Relaxed surfaces of FeCo4Ni2CuB4 (Pm)

Miller indices refer to the conventional cell with roughly a = 5.0 Å, b = 4.2 Å, c = 5.0 Å, beta = 89.8°. A slab's termination, or an adsorbate's site, needn't be the most stable one. Unless it was free, the lattice is the bulk crystal's, which may come from another functional.

A (30-1) slab (32 B, 32 Co, 8 Cu, 8 Fe and 16 Ni atoms, net moment 0.8 μB), relaxed in r2SCAN with the first 40 atoms held:
96
Lattice="4.1946 0 0 0 15.8173 0 0 0 25.8122" pbc="T T F"
B 0.972 1.576 10.521
B 3.223 1.576 10.521
B 0.998 9.52 10.533
B 3.197 9.52 10.533
Co 2.097 5.024 10.765
Cu 2.097 7.649 10.787
Ni 0 12.934 10.807
Ni 0 15.549 10.783
Fe 2.097 0.301 11.831
Co 2.097 2.882 11.846
Co 0 8.192 11.857
Co 0 10.811 11.856
B 0.972 6.328 12.108
B 3.223 6.328 12.108
B 0.998 14.271 12.12
B 3.197 14.271 12.12
Ni 0 1.869 12.394
Ni 0 4.484 12.37
Co 2.097 9.776 12.352
Cu 2.097 12.401 12.374
Fe 2.097 5.053 13.418
Co 2.097 7.634 13.433
Co 0 12.944 13.444
Co 0 15.562 13.443
B 0.998 3.206 13.707
B 3.197 3.206 13.707
B 0.972 11.08 13.695
B 3.223 11.08 13.695
Co 2.097 14.528 13.939
Cu 2.097 1.335 13.961
Ni 0 6.621 13.981
Ni 0 9.235 13.957
Co 0 1.879 15.031
Co 0 4.497 15.03
Fe 2.097 9.805 15.005
Co 2.097 12.386 15.02
B 0.972 0.015 15.282
B 3.223 0.015 15.282
B 0.998 7.958 15.294
B 3.197 7.958 15.294
Fe 2.097 1.515 7.093
Co 0 9.713 7.139
Co 2.097 4.536 7.239
Co 0 12.333 7.188
B 0.876 7.893 7.435
B 3.319 7.893 7.435
Cu 2.097 13.983 7.509
B 0.897 15.736 7.515
B 3.298 15.736 7.515
Ni 0 6.039 7.616
Co 2.097 11.33 7.615
Ni 0 3.456 7.682
Co 2.097 9.161 8.527
Fe 2.097 6.662 8.573
Co 0 1.324 8.657
Co 0 14.416 8.699
B 1.053 12.65 8.942
B 3.142 12.65 8.942
B 0.96 4.786 8.959
B 3.234 4.786 8.959
Cu 2.097 2.866 9.147
Co 2.097 0.268 9.219
Ni 0 10.805 9.21
Ni 0 8.197 9.314
Co 0 3.429 10.284
Co 0 6.065 10.289
Fe 2.097 11.337 10.27
Co 2.097 13.947 10.268
Co 2.097 3.459 15.525
Cu 2.097 6.106 15.539
Ni 0 14.016 15.55
Ni 0 11.364 15.551
Co 2.097 1.304 16.47
Co 0 9.237 16.508
Co 0 6.623 16.609
Fe 2.097 14.543 16.663
B 0.98 12.652 16.841
B 3.214 12.652 16.841
B 0.992 4.732 16.869
B 3.203 4.732 16.869
Ni 0 2.883 17.217
Cu 2.097 10.784 17.224
Ni 0 0.36 17.329
Co 2.097 8.265 17.256
Co 2.097 6.121 18.116
Co 0 11.399 18.241
Co 0 13.961 18.154
B 1.216 1.685 18.289
B 2.978 1.685 18.289
Fe 2.097 3.558 18.259
B 0.864 9.487 18.335
B 3.331 9.487 18.335
Co 2.097 12.951 18.549
Ni 0 5.087 18.575
Ni 0 7.681 18.614
Cu 2.097 15.636 18.754
